Relaxed structures: amorphous SiO2/HfO2 with an oxide layer of 50% Ba and 50% Eu

Each slab has the added oxide between SiO2 below and HfO2 above. Learned potentials melted, quenched and relaxed it. DFT then relaxed only its middle, for up to 12 steps.

A slab (Ba4Eu4Hf24O106Si24), relaxed in r2SCAN:
162
Lattice="10.5 0 0 0 10.5 0 0 0 30" pbc="T T F"
O 8.869 8.301 5.499
O 10.175 5.834 5.62
O 6.502 7.397 5.746
O 6.655 10.052 5.749
O 0.759 0.532 5.756
O 0.396 3.266 5.802
O 6.299 2.237 5.886
O 8.28 4 5.9
O 0.887 8.255 6.061
Si 7.415 8.677 6.143
Si 10.03 7.358 6.187
Si 9.808 4.388 6.295
O 5.803 4.938 6.298
Si 6.811 3.659 6.492
Si 0.844 1.93 6.607
Si 6.358 0.833 6.73
Si 0.954 9.727 6.742
Si 6.037 6.415 6.941
O 2.39 1.992 7.17
O 4.859 0.7 7.446
O 2.43 9.941 7.41
O 7.738 0.859 7.629
O 4.779 7.23 7.583
O 10.222 1.77 7.807
O 9.678 7.114 7.75
O 7.6 8.695 7.786
O 10.159 9.803 7.764
Si 3.263 0.778 7.881
O 9.866 4.404 7.909
O 6.827 3.411 8.089
O 7.197 6.24 8.1
Si 9.21 0.554 8.276
Si 8.287 7.394 8.518
O 2.878 5.903 8.651
O 4.265 3.652 8.908
Si 3.914 7.117 8.926
Si 5.813 3.35 9.389
O 1.59 3.766 9.353
Si 0.033 4.257 9.356
O 3.094 0.902 9.455
Si 3.013 4.503 9.482
O 3.058 8.363 9.524
O 9.213 0.627 9.887
O 0.04 5.685 10.065
O 4.98 6.808 10.146
O 8.626 7.498 10.088
O 5.842 1.984 10.259
O 9.634 3.249 10.252
O 6.167 4.512 10.494
O 0.655 8.159 10.659
Si 9.894 1.756 10.846
Si 10.038 7.017 10.796
Si 2.479 0.984 10.933
O 1.002 1.634 11.016
O 3.532 4.817 11.008
Si 2.234 8.436 10.964
Si 5.024 5.505 11.161
O 2.254 9.99 11.525
Si 5.278 1.495 11.749
O 3.595 1.774 11.793
O 5.515 10.42 11.961
O 2.895 7.6 12.122
O 9.127 1.7 12.244
O 9.712 6.616 12.314
O 5.526 5.96 12.588
Eu 5.066 8.285 12.613
O 5.872 2.264 13.038
Ba 7.681 4.415 13.17
Si 9.405 1.475 13.85
Si 10.295 6.642 13.88
O 0.444 0.976 14.089
O 3.95 9.456 14.055
O 0.979 5.647 14.215
O 0.233 8.206 14.246
O 6.513 8.777 14.197
Eu 1.868 9.78 14.304
Eu 5.644 0.306 14.512
O 8.295 0.447 14.453
O 9.244 2.91 14.576
Ba 1.921 3.318 14.663
O 8.916 6.421 14.71
Eu 8.481 8.67 15.07
O 3.52 1.216 15.576
Ba 1.541 6.777 16.605
O 2.325 9.608 16.637
Si 3.585 0.18 16.816
Ba 9.038 1.602 16.888
O 1.994 4.36 16.877
O 9.039 9.553 16.912
O 5.139 10.124 16.875
O 3.321 0.627 18.398
O 0.077 3.053 18.612
O 7.305 3.067 18.583
O 0.354 8.266 18.599
O 7.242 8.291 18.598
O 0.218 0.321 18.715
O 7.338 0.324 18.689
O 3.881 3.158 18.685
O 7.272 5.528 18.74
O 0.17 5.574 18.677
O 3.819 5.662 18.688
O 3.753 8.528 18.735
Hf 2.044 4.233 18.824
Hf 9.034 9.431 18.908
Hf 5.648 9.466 18.869
Hf 1.926 9.525 19.002
Hf 5.529 4.291 19.117
Hf 8.995 4.307 19.151
Hf 0.225 1.682 20.198
Hf 3.736 1.729 20.155
Hf 7.265 1.658 20.191
Hf 0.299 6.901 20.206
Hf 7.257 6.942 20.186
Hf 3.754 6.998 20.192
O 1.98 2.762 20.303
O 5.542 8.039 20.401
O 9.029 7.987 20.366
O 5.401 0.28 20.457
O 5.549 2.812 20.485
O 8.965 2.813 20.514
O 1.994 8.066 20.457
O 2.044 0.269 20.629
O 8.998 0.271 20.634
O 1.995 5.531 20.586
O 5.51 5.529 20.678
O 9.018 5.521 20.706
O 0.245 1.429 22.294
O 3.749 1.424 22.293
O 7.253 1.428 22.297
O 0.249 6.679 22.305
O 3.751 6.674 22.302
O 7.256 6.677 22.301
O 3.748 4.148 22.491
O 0.252 4.152 22.501
O 7.253 4.151 22.496
O 0.253 9.399 22.493
O 3.754 9.397 22.487
O 7.257 9.4 22.491
Hf 2.003 0.014 22.773
Hf 5.505 0.015 22.776
Hf 9.004 0.019 22.779
Hf 2.001 5.266 22.789
Hf 5.501 5.265 22.782
Hf 9.003 5.268 22.79
Hf 0.25 2.677 23.883
Hf 3.749 2.677 23.878
Hf 7.251 2.679 23.883
Hf 0.253 7.933 23.888
Hf 3.754 7.931 23.883
Hf 7.255 7.931 23.884
O 1.999 1.383 24.244
O 5.5 1.384 24.249
O 9.001 1.386 24.254
O 2.003 3.825 24.316
O 5.497 3.825 24.306
O 9 3.828 24.316
O 2.003 6.638 24.259
O 5.506 6.635 24.254
O 9.002 6.638 24.263
O 2.006 9.08 24.307
O 5.504 9.077 24.305
O 9.004 9.082 24.311

A slab (Ba4Eu4Hf24O106Si24), relaxed in r2SCAN:
162
Lattice="10.5 0 0 0 10.5 0 0 0 29" pbc="T T F"
O 4.819 0.511 5.055
O 2.461 5.691 5.219
O 5.513 8.206 5.207
O 1.726 8.403 5.322
O 7.354 10.024 5.323
O 10.147 10.12 5.295
O 2.208 0.648 5.383
O 3.628 3.132 5.409
O 5.112 5.533 5.396
O 7.657 6.452 5.36
O 10.402 6.494 5.589
Si 3.611 1.467 5.732
Si 5.764 9.775 5.65
Si 3.704 4.766 5.822
Si 6.106 6.777 5.799
Si 1.202 9.896 5.802
Si 1.471 6.856 5.856
Si 8.765 9.824 6.14
Si 8.962 6.721 6.331
O 8.879 8.307 6.736
O 8.666 0.412 7.329
O 3.866 1.414 7.332
O 5.441 9.821 7.257
O 3.632 4.993 7.442
O 6.324 6.992 7.404
O 1.096 9.805 7.406
O 8.414 3.063 7.477
O 1.766 6.825 7.465
O 8.94 5.704 7.61
Si 5.03 0.634 8.149
Si 7.987 1.631 8.126
O 6.371 1.542 8.199
Si 3.048 6.274 8.287
Si 8.961 4.293 8.407
O 4.09 7.516 8.485
O 0.04 3.918 8.768
Si 5.726 7.699 8.784
O 0.414 1.336 8.869
Si 0.683 10.202 8.909
O 6.495 9.082 9.342
O 10.158 9.088 9.336
O 4.415 0.838 9.636
Si 0.851 2.702 9.626
O 7.896 4.443 9.635
O 8.137 0.893 9.658
O 2.5 5.778 9.723
O 2.506 2.816 9.751
O 1.932 10.138 9.992
O 5.983 6.728 10.06
O 5.375 3.277 10.247
Si 4.015 2.283 10.319
Ba 9.853 7.015 10.422
Si 7.31 10.136 10.412
Si 6.839 3.83 10.806
O 0.082 2.753 11.059
O 2.417 7.842 11.226
O 8.428 9.183 11.214
Si 2.612 6.221 11.302
Si 1.92 9.356 11.389
O 6.36 0.105 11.599
O 7.815 2.791 11.551
Si 5.662 6.433 11.637
O 6.561 5.061 11.845
O 4.111 5.913 11.825
O 3.769 2.068 11.881
Si 9.328 2.446 12.097
O 0.438 9.233 12.076
O 1.446 5.575 12.164
O 9.366 0.854 12.431
Si 9.401 9.748 12.414
O 2.872 10.094 12.464
O 5.942 7.547 12.732
Si 3.198 1.111 13.052
O 9.604 3.304 13.398
Eu 6.014 9.795 13.621
O 1.919 1.779 13.727
O 9.023 9.045 13.782
Eu 1.281 3.976 13.904
O 4.359 0.799 14.135
O 3.198 4.111 14.951
Ba 5.145 5.749 14.964
Ba 1.266 9.45 15.053
O 7.152 0.21 15.162
Ba 8.515 2.403 15.653
Eu 3.711 2.237 15.905
O 0.374 4.064 15.921
Eu 8.395 9.05 15.989
O 6.301 7.875 16.075
O 6.076 3.798 16.173
O 2.24 0.645 16.423
O 10.36 7.826 16.509
O 9.993 0.22 16.58
O 2.255 2.66 17.836
Hf 0.933 4.203 17.753
O 2.121 5.939 17.824
O 4.82 5.87 17.764
Hf 0.917 0.809 17.894
O 4.806 2.203 17.919
O 4.722 9.484 17.906
O 7.299 5.922 17.968
Hf 5.92 7.639 18.027
O 7.338 9.456 18.025
O 7.325 2.2 18.058
Hf 6.092 4.152 18.081
O 1.673 9.273 18.14
Hf 0.736 7.424 18.199
O 10.171 2.68 18.319
Hf 5.9 0.568 18.444
O 10.155 5.52 18.6
O 9.763 0.432 19.381
Hf 3.427 5.859 19.423
O 9.687 7.824 19.416
Hf 3.281 9.365 19.44
Hf 8.654 2.2 19.502
Hf 3.402 2.434 19.512
Hf 8.497 6.026 19.516
O 4.454 7.64 19.546
O 4.637 4.127 19.593
Hf 8.551 9.414 19.608
O 2.02 0.756 19.823
O 4.53 0.603 19.863
O 7.618 4.112 19.856
O 2.062 4.155 19.938
O 7.193 7.654 19.948
O 7.251 0.613 20.034
O 2.006 7.543 19.978
O 3.188 2.382 21.595
O 8.441 2.383 21.613
O 3.183 5.881 21.594
O 8.436 5.886 21.612
O 3.189 9.395 21.596
O 8.444 9.392 21.613
O 0.658 2.382 21.799
O 5.915 2.385 21.805
O 0.655 5.881 21.796
O 5.91 5.886 21.799
O 0.661 9.384 21.801
O 5.916 9.387 21.804
Hf 1.776 0.634 22.081
Hf 7.03 0.636 22.098
Hf 1.772 4.133 22.078
Hf 7.026 4.135 22.095
Hf 1.77 7.633 22.077
Hf 7.025 7.636 22.096
Hf 4.435 2.384 23.186
Hf 9.692 2.38 23.195
Hf 4.434 5.884 23.183
Hf 9.69 5.881 23.195
Hf 4.438 9.387 23.184
Hf 9.695 9.383 23.196
O 3.141 7.636 23.546
O 0.342 0.632 23.616
O 3.144 0.639 23.556
O 5.584 0.634 23.618
O 8.399 0.635 23.574
O 0.337 4.131 23.613
O 3.141 4.136 23.552
O 5.581 4.137 23.613
O 8.394 4.134 23.569
O 0.338 7.629 23.611
O 5.58 7.635 23.614
O 8.395 7.635 23.569

A slab (Ba4Eu4Hf24O106Si24), relaxed in r2SCAN:
162
Lattice="10.5 0 0 0 10.5 0 0 0 30" pbc="T T F"
O 3.666 2.724 5.532
O 3.032 5.545 5.455
O 1.016 7.548 5.489
O 10.329 9.98 5.68
O 8.821 7.913 5.756
O 4.324 0.111 5.916
O 6.169 8.656 5.88
O 1.853 0.997 6.063
O 6.963 6.157 6.12
Si 2.386 6.914 6.137
O 3.54 8.05 6.117
O 9.912 2.078 6.176
Si 3.625 4.202 6.221
Si 10.304 8.427 6.158
Si 3.38 1.358 6.383
Si 7.364 7.682 6.423
Si 0.332 0.782 6.499
Si 4.714 9.126 6.461
O 7.902 3.769 6.608
O 5.187 4.408 6.589
O 10.488 4.592 6.9
Si 9.413 3.357 7.044
Si 6.7 4.818 6.966
O 2.556 3.998 7.445
O 1.871 6.428 7.621
O 10.494 8.426 7.788
Si 1.29 4.928 7.856
O 3.558 1.579 7.99
O 7.48 7.823 8.023
O 0.295 0.471 8.102
O 4.841 9.188 8.062
O 9.469 2.91 8.604
O 6.757 5.049 8.577
Si 10.331 9.633 8.878
O 4.723 3.605 9.204
Si 4.126 2.038 9.407
O 0.941 4.661 9.362
O 8.792 9.666 9.388
Si 7.748 8.396 9.473
Si 5.059 9.738 9.564
O 5.217 0.852 9.728
Si 6.126 4.241 9.82
Si 8.939 3.313 10.105
O 6.463 9.136 10.103
O 7.251 3.127 10.187
O 0.787 9.384 10.158
O 9.07 4.905 10.421
O 3.244 6.581 10.399
O 3.019 2.203 10.525
O 8.209 7.336 10.55
O 3.952 9.197 10.584
Eu 2.591 4.484 10.663
O 5.826 5.115 11.171
O 9.389 2.401 11.342
Si 9.223 6.275 11.298
O 0.158 7.042 11.251
Si 3.503 7.814 11.335
Si 0.657 8.55 11.607
Ba 7.94 0.202 11.911
O 2.198 8.38 12.174
Ba 1.498 1.208 12.319
O 4.667 7.318 12.428
O 1.488 3.876 12.501
O 10.297 9.512 12.543
Si 5.142 5.742 12.585
O 3.777 4.86 12.759
O 8.768 5.924 12.759
O 6.283 2.254 13.038
Eu 7.724 4.037 13.09
Si 2.535 4.218 13.683
O 6.229 10.138 13.709
O 6.144 5.495 13.784
Si 6.172 1.155 14.234
O 3.038 2.776 14.243
O 2.074 5.218 14.803
O 2.388 0.382 14.989
O 7.643 1.452 15.026
O 8.388 4.075 15.196
Ba 4.378 8.765 15.222
O 4.891 1.223 15.266
Si 3.306 1.649 15.397
Si 7.959 2.723 16.027
Ba 0.119 10.496 16.359
Eu 1.048 5.992 16.527
Eu 7.672 5.984 16.515
O 6.555 3.106 16.733
O 9.58 7.064 16.746
O 6.143 7.569 16.739
O 2.367 7.706 16.734
O 2.931 2.195 16.855
O 9.226 2.278 16.923
O 8.451 9.553 18.326
O 0.944 4.115 18.413
O 4.263 9.235 18.45
O 0.753 1.54 18.529
O 7.99 4.355 18.468
O 4.258 6.689 18.539
O 0.836 9.267 18.515
O 4.269 3.968 18.596
O 0.875 6.738 18.642
Hf 2.533 2.728 18.736
Hf 6.105 2.971 18.677
O 7.763 6.964 18.659
Hf 2.586 7.907 18.736
Hf 5.87 7.864 18.684
Hf 9.625 7.884 18.77
Hf 9.553 2.656 18.938
O 4.999 1.42 19.057
O 7.665 1.751 19.166
Hf 8.056 10.459 20.022
Hf 0.886 0.083 20.055
O 2.639 1.184 20.082
Hf 0.866 5.32 20.118
Hf 4.276 5.337 20.091
Hf 7.819 5.469 20.132
Hf 4.278 10.441 20.059
O 2.589 6.458 20.343
O 6.008 6.495 20.287
O 9.598 6.455 20.293
O 6.186 9.412 20.339
O 9.687 1.169 20.369
O 2.545 3.91 20.527
O 9.665 3.931 20.526
O 6.171 3.958 20.495
O 9.64 9.131 20.545
O 2.59 9.183 20.501
O 0.868 5.068 22.184
O 4.378 5.068 22.18
O 7.874 5.067 22.183
O 0.872 10.321 22.183
O 4.379 10.323 22.178
O 7.882 10.317 22.187
O 0.872 2.544 22.372
O 4.375 2.547 22.373
O 7.873 2.54 22.373
O 0.877 7.796 22.375
O 4.38 7.798 22.363
O 7.882 7.793 22.375
Hf 2.623 3.664 22.665
Hf 6.127 3.664 22.667
Hf 9.622 3.663 22.665
Hf 2.63 8.915 22.662
Hf 6.133 8.916 22.662
Hf 9.629 8.916 22.673
Hf 0.875 1.079 23.764
Hf 4.377 1.081 23.762
Hf 7.875 1.079 23.768
Hf 0.873 6.33 23.764
Hf 4.376 6.333 23.757
Hf 7.875 6.328 23.765
O 2.624 5.043 24.13
O 6.127 5.042 24.136
O 9.624 5.039 24.136
O 2.631 10.291 24.129
O 6.127 10.292 24.131
O 9.63 10.29 24.144
O 2.624 2.232 24.192
O 6.124 2.233 24.197
O 9.623 2.231 24.193
O 2.63 7.482 24.186
O 6.124 7.483 24.187
O 9.626 7.481 24.2

A slab (Ba4Eu4Hf24O106Si24), relaxed in r2SCAN:
162
Lattice="10.5 0 0 0 10.5 0 0 0 30" pbc="T T F"
O 9.397 2.346 5.442
O 8.346 4.826 5.449
O 0.727 4.237 5.476
Si 9.644 3.925 5.844
O 1.41 1.772 5.912
O 10.32 10.194 5.933
O 3.377 3.662 6.12
O 6.551 6.678 6.056
Si 10.37 1.303 6.228
Si 1.814 3.294 6.322
O 2.364 9.515 6.437
Si 7.235 5.285 6.566
O 6.019 4.172 6.711
O 4.699 8.564 6.661
Si 0.819 9.331 6.888
O 4.219 6.012 6.981
Si 5.361 7.169 7.048
Si 4.443 4.417 7.103
O 0.429 7.787 7.216
O 9.6 4.135 7.431
Si 3.451 9.07 7.565
O 9.992 1.498 7.81
O 1.483 3.366 7.92
O 7.773 5.666 8.075
O 2.749 7.837 8.403
O 0.869 9.965 8.388
Si 0.24 4.218 8.55
O 4.112 3.984 8.628
Si 1.226 7.245 8.565
O 5.928 7.349 8.576
O 4.053 10.207 8.568
O 0.948 5.666 8.661
Si 10.428 0.563 9.063
Si 7.313 6.749 9.22
O 6.381 0.139 9.647
O 9.094 10.34 9.669
O 9.941 3.64 9.829
O 8.518 7.71 9.768
Si 4.778 0.199 9.883
O 0.644 7.863 9.938
Si 4.273 3.374 10.106
O 4.367 1.748 10.19
O 0.724 1.239 10.326
Si 7.763 0.224 10.52
O 6.774 6.108 10.583
O 8.028 1.853 10.723
Si 9.833 7.441 10.793
O 5.64 3.821 10.871
Si 9.002 3.105 11.02
O 3.01 3.886 10.973
O 4.226 9.777 11.08
O 9.787 5.95 11.267
Si 6.614 4.906 11.603
O 8.014 4.092 11.822
Si 0.691 1.546 11.935
O 7.432 10.021 11.918
O 10.066 2.708 12.197
O 10.025 8.323 12.221
Si 3.76 9.071 12.484
O 2.04 2.133 12.587
Si 2.813 3.587 12.584
O 2.145 9.045 12.598
O 4.373 7.582 12.677
O 0.208 0.275 12.769
Ba 5.929 1.665 13.015
O 6.254 5.459 13.043
Si 0.595 9.231 13.078
O 4.227 3.462 13.325
O 2.122 4.841 13.326
Ba 10.162 5.213 13.502
Eu 6.42 8.513 13.459
O 4.619 9.92 13.586
Eu 4.312 5.692 14.09
O 0.543 8.96 14.677
O 7.411 9.865 15.033
O 5.995 7.182 15.154
O 5.77 1.36 15.659
O 8.387 1.773 15.814
Si 7.251 0.682 15.96
O 5.092 4.538 16.006
O 10.004 6.176 15.994
O 2.688 6.769 16.076
O 2.73 1.089 16.356
Eu 1.976 9.077 16.392
O 0.109 3.683 16.453
Ba 8.024 4.067 16.632
Ba 8.92 8.386 16.609
O 4.164 9.278 16.843
O 2.53 3.946 16.946
Hf 1.138 5.725 16.917
Hf 4.526 0.688 17.054
Hf 1.23 2.27 17.097
Eu 5.118 7.246 17.091
Si 4.134 4.103 17.198
O 6.924 0.151 17.548
O 0.7 0.322 17.857
O 0.881 7.735 17.882
O 4.529 2.713 18.01
O 4.28 5.368 18.222
O 7.201 7.081 18.234
O 7.895 2.378 18.825
O 0.915 5.469 18.973
O 4.361 0.425 19.122
O 1.01 2.531 19.087
O 8.8 9.298 19.24
O 4.265 7.704 19.306
Hf 7.629 0.393 19.433
Hf 0.866 0.536 19.819
Hf 0.924 7.451 19.862
Hf 7.691 7.76 20.002
Hf 4.34 2.398 20.074
Hf 4.354 5.718 20.143
O 1.943 9.27 20.054
O 5.705 4.074 20.177
O 6.33 9.39 20.226
O 3.064 3.998 20.297
Hf 4.25 9.3 20.303
Hf 7.606 3.427 20.397
Hf 0.922 4.049 20.352
O 9.446 4.159 20.49
O 9.553 0.993 20.608
O 9.586 6.988 20.585
O 2.614 1.313 20.715
O 6.245 1.574 20.677
O 2.5 6.507 20.749
O 6.142 6.556 20.762
O 0.839 2.696 22.276
O 4.346 2.692 22.274
O 7.846 2.694 22.275
O 0.838 7.947 22.288
O 4.345 7.944 22.286
O 7.846 7.946 22.287
O 0.846 0.168 22.474
O 4.347 0.165 22.471
O 7.848 0.166 22.474
O 0.848 5.421 22.482
O 4.348 5.419 22.478
O 7.849 5.419 22.479
Hf 2.597 1.281 22.757
Hf 6.099 1.28 22.757
Hf 9.596 1.284 22.76
Hf 2.597 6.533 22.771
Hf 6.099 6.532 22.771
Hf 9.597 6.537 22.774
Hf 0.847 3.945 23.863
Hf 4.348 3.943 23.86
Hf 7.848 3.943 23.862
Hf 0.846 9.2 23.87
Hf 4.347 9.199 23.866
Hf 7.847 9.198 23.869
O 6.097 2.65 24.229
O 2.596 2.651 24.228
O 9.595 2.651 24.235
O 2.594 7.904 24.241
O 6.096 7.903 24.243
O 9.594 7.904 24.249
O 2.601 5.091 24.294
O 6.098 5.09 24.293
O 9.599 5.092 24.295
O 2.598 10.346 24.288
O 6.096 10.346 24.289
O 9.597 10.347 24.291

A slab (Ba4Eu4Hf24O106Si24), relaxed in r2SCAN:
162
Lattice="10.5 0 0 0 10.5 0 0 0 30" pbc="T T F"
O 6.332 1.3 5.45
O 9.19 0.723 5.471
O 3.861 0.31 5.613
O 1.359 10.039 5.696
O 3.289 8.157 5.877
O 3.444 5.372 6.029
Si 7.74 1.018 6.224
Si 10.483 0.13 6.342
Si 4.929 1.329 6.303
Si 2.856 9.693 6.259
O 4.402 2.863 6.384
Si 3.821 6.833 6.656
O 5.456 6.79 6.673
O 7.414 4.981 6.943
O 1.947 3.514 7.029
Si 3.469 4.04 6.979
O 8.003 7.577 7.039
O 7.447 10.14 7.006
O 0.426 1.409 7.212
O 7.867 2.301 7.211
O 9.841 3.925 7.177
O 9.927 9.384 7.215
Si 6.879 6.454 7.368
Si 0.567 2.962 7.603
Si 8.284 3.799 7.638
Si 8.409 9.022 7.644
O 5.157 0.792 7.837
O 3.045 9.826 7.889
O 3.082 6.84 8.134
O 3.98 4.497 8.484
O 5.314 8.679 8.657
Si 4.472 10.071 8.663
O 6.716 6.516 8.987
O 0.556 2.949 9.221
O 8.104 3.951 9.23
O 8.279 9.181 9.236
Si 3.387 5.81 9.326
Si 5.703 7.512 9.738
O 0.165 0.381 10.014
O 2.034 8.738 10.011
O 2.132 5.388 10.183
O 4.012 10.361 10.243
O 6.662 0.567 10.271
O 4.515 6.533 10.251
Si 0.303 1.934 10.473
Si 7.381 9.701 10.522
Si 8.945 4.051 10.665
Si 0.749 9.502 10.665
O 10.229 4.983 10.907
O 6.381 8.386 10.89
O 10.115 8.445 10.993
O 9.383 2.511 11.103
Ba 5.66 2.642 11.118
Si 3.056 9.37 11.179
Si 1.211 5.391 11.539
O 1.454 2.039 11.568
O 7.777 4.503 11.691
O 8.154 9.684 11.978
O 1.682 9.98 11.981
O 1.178 6.74 12.335
O 3.69 8.503 12.329
O 8.404 7.06 12.422
Si 9.212 8.464 12.355
O 1.897 4.298 12.524
Si 2.059 2.734 12.933
Si 7.78 5.628 12.94
O 3.655 2.306 12.993
O 6.31 5.79 13.439
O 6.247 2.102 13.582
Ba 5.893 8.31 13.582
O 10.009 8.924 13.639
Eu 1.582 8.233 13.801
O 8.953 4.944 13.926
Si 4.776 1.807 14.215
Ba 8.8 2.268 14.296
O 1.264 2.421 14.291
O 4.549 0.219 14.488
Si 9.362 5.763 15.339
O 0.318 6.51 15.294
O 8.231 6.912 15.397
O 4.379 2.664 15.535
O 2.582 8.083 15.831
O 5.793 8.432 16.187
Eu 2.366 2.591 16.388
O 9.242 4.639 16.501
Eu 3.988 9.803 16.461
O 2.029 4.793 16.754
O 2.131 0.467 16.854
Hf 1.609 6.663 16.898
Hf 7.498 7.954 16.911
O 8.661 9.525 16.975
Ba 5.372 4.813 17.636
O 7.656 6.297 18.148
O 3.107 6.416 18.361
O 4.416 0.885 18.483
O 3.397 3.363 18.544
O 0.373 6.054 18.468
O 7.459 3.536 18.628
Hf 9.037 4.752 18.596
O 0.198 8.546 18.638
O 0.309 3.512 18.736
O 3.961 8.887 18.762
O 7.106 8.648 18.864
Hf 8.996 9.79 18.911
Eu 1.87 10.045 18.892
Hf 1.979 4.726 19.072
O 10.304 0.722 19.209
O 7.475 0.657 19.26
Hf 5.634 10.091 19.437
O 5.448 6.251 19.932
Hf 3.862 2.145 20.175
Hf 7.195 7.125 20.227
Hf 3.721 7.371 20.158
O 2.132 1.102 20.343
Hf 0.39 2.243 20.313
Hf 7.129 2.375 20.262
O 8.996 6.017 20.281
Hf 0.268 7.278 20.259
O 1.977 6.119 20.548
O 9.013 3.139 20.713
O 2.027 3.507 20.746
O 5.458 3.457 20.659
O 1.965 8.61 20.706
O 9.017 8.646 20.675
O 5.46 0.96 20.8
O 5.486 8.613 20.818
O 0.248 2.218 22.368
O 3.744 2.219 22.37
O 7.247 2.219 22.369
O 0.248 7.469 22.372
O 3.745 7.468 22.373
O 7.244 7.47 22.373
O 0.245 4.74 22.561
O 3.746 4.741 22.566
O 7.246 4.741 22.564
O 0.245 9.99 22.564
O 3.749 9.993 22.562
O 7.245 9.99 22.567
Hf 1.995 3.623 22.854
Hf 5.495 3.624 22.854
Hf 8.996 3.623 22.853
Hf 1.997 8.873 22.857
Hf 5.494 8.872 22.859
Hf 8.996 8.873 22.858
Hf 0.246 0.957 23.95
Hf 3.747 0.957 23.951
Hf 7.247 0.956 23.952
Hf 0.246 6.206 23.951
Hf 3.745 6.207 23.955
Hf 7.246 6.207 23.953
O 1.994 2.247 24.326
O 5.497 2.241 24.321
O 8.996 2.243 24.322
O 1.996 7.497 24.329
O 5.493 7.492 24.329
O 8.996 7.494 24.327
O 1.993 5.055 24.38
O 5.497 5.051 24.383
O 8.996 5.053 24.381
O 1.997 10.307 24.379
O 5.495 10.301 24.388
O 8.997 10.303 24.384

A slab (Ba4Eu4Hf24O106Si24), relaxed in r2SCAN:
162
Lattice="10.5 0 0 0 10.5 0 0 0 30" pbc="T T F"
O 3.067 4.83 5.476
O 4.667 7.1 5.544
O 5.625 4.54 5.596
O 2.52 8.545 5.671
O 5.421 1.825 5.856
O 1.335 2.779 5.885
O 0.708 10.421 5.928
Si 4.436 5.567 5.99
O 0.04 7.7 6.005
O 4.965 9.688 5.988
O 9.241 5.176 6.116
Si 4.02 8.399 6.28
O 3.071 0.876 6.377
O 7.597 3.036 6.355
Si 1.106 8.886 6.388
Si 1.522 1.25 6.491
Si 5.995 3.208 6.46
Si 2.011 4.146 6.518
Si 4.64 0.647 6.622
Si 10.241 6.297 6.784
O 1.077 5.396 6.972
Si 8.636 4.002 7.086
O 4.352 5.691 7.611
O 9.753 3.099 7.827
O 2.792 3.655 7.871
O 3.855 8.33 7.91
O 1.115 1.322 8.036
O 5.402 3.393 7.985
O 1.316 8.785 8.015
O 5.012 0.699 8.206
O 7.817 4.798 8.242
O 9.558 6.74 8.203
Si 4.153 4.334 8.47
Si 10.461 2.067 8.844
Si 2.661 8.774 8.932
Si 8.626 5.834 9.171
O 9.423 0.947 9.395
O 5.808 9.014 9.567
Si 4.897 10.381 9.575
O 3.291 10.089 9.67
O 7.479 6.769 9.886
O 3.97 4.699 10.02
O 0.463 2.869 10.122
O 8.379 9.174 10.076
O 2.441 7.808 10.225
O 9.597 5.172 10.314
Si 7.053 8.305 10.315
Si 9.062 0.017 10.658
O 5.44 0.859 10.715
O 6.998 3.171 10.732
Si 0.145 4.132 11.055
Si 6.616 1.791 11.343
O 1.64 4.636 11.368
Si 3.237 4.83 11.473
O 7.92 0.756 11.608
O 10.327 10.129 11.555
Si 2.721 7.821 11.847
O 6.639 8.177 11.865
O 3.268 6.303 12.153
Ba 7.023 5.138 12.342
O 9.92 3.749 12.425
O 4.167 3.878 12.393
O 4.031 8.665 12.367
O 1.344 8.244 12.614
O 6.108 1.956 12.915
Si 0.242 9.46 13.022
Si 5.496 8.297 13.06
Si 4.864 2.881 13.547
O 5.613 6.889 13.805
O 9.335 9.045 13.766
O 0.967 0.051 13.906
Si 9.657 3.689 14.044
Eu 7.788 0.395 14.106
O 3.719 1.966 14.087
O 5.936 9.463 14.091
O 8.89 2.302 14.376
O 8.681 4.936 14.405
O 5.634 3.866 14.552
O 0.572 3.736 14.873
Eu 1.965 1.492 15.147
Ba 4.247 5.707 15.567
Ba 8.348 7.264 15.622
O 6.838 0.669 16.076
Eu 5.207 9.724 16.343
O 3.218 0.147 16.41
Ba 7.451 3.338 16.405
Hf 0.734 4.259 16.877
O 2.205 5.757 16.949
O 2.143 2.821 17.043
O 5.817 7.397 17.018
O 9.842 5.854 17.086
O 9.995 2.664 17.431
Eu 2.882 1.165 18.381
O 4.78 2.495 18.632
O 4.516 5.223 18.648
O 8.092 7.719 18.598
O 4.883 10.314 18.63
O 0.707 0.17 18.694
O 7.698 5.234 18.724
O 7.936 0.026 18.797
O 7.761 2.541 18.822
Hf 2.595 6.228 18.832
Hf 6.137 6.631 18.844
Hf 9.533 1.354 18.867
O 0.85 4.908 18.897
Hf 9.661 6.462 19.032
O 1.093 7.599 19.081
O 3.916 7.694 19.204
Hf 6.252 1.3 19.273
O 2.649 2.695 20.189
Hf 4.479 3.844 20.19
Hf 7.992 9.079 20.22
Hf 0.768 9.306 20.212
O 9.828 2.692 20.315
Hf 7.829 3.967 20.296
O 6.231 8.005 20.323
Hf 4.537 9.197 20.286
Hf 1.017 3.733 20.448
O 9.664 8.008 20.507
O 2.679 10.103 20.6
O 9.639 0.015 20.745
O 6.152 2.714 20.732
O 2.689 5.247 20.711
O 6.127 5.24 20.732
O 9.539 5.248 20.726
O 6.185 10.484 20.819
O 0.909 4.072 22.396
O 4.406 4.07 22.398
O 7.906 4.071 22.396
O 0.907 9.322 22.395
O 4.406 9.32 22.396
O 7.907 9.321 22.393
O 0.909 1.349 22.589
O 4.408 1.348 22.59
O 7.907 1.348 22.589
O 0.908 6.598 22.59
O 4.408 6.597 22.593
O 7.909 6.597 22.589
Hf 2.657 0.235 22.88
Hf 6.157 0.235 22.878
Hf 9.658 0.236 22.878
Hf 2.657 5.484 22.881
Hf 6.157 5.484 22.881
Hf 9.658 5.485 22.88
Hf 0.908 2.82 23.979
Hf 4.408 2.82 23.98
Hf 7.908 2.82 23.979
Hf 0.908 8.072 23.979
Hf 4.409 8.07 23.98
Hf 7.908 8.071 23.977
O 2.659 1.673 24.404
O 6.158 1.675 24.404
O 9.657 1.673 24.403
O 2.655 4.115 24.356
O 6.157 4.116 24.355
O 9.657 4.114 24.352
O 2.658 6.924 24.405
O 6.159 6.926 24.403
O 9.658 6.924 24.404
O 2.655 9.365 24.353
O 6.158 9.366 24.352
O 9.656 9.365 24.35
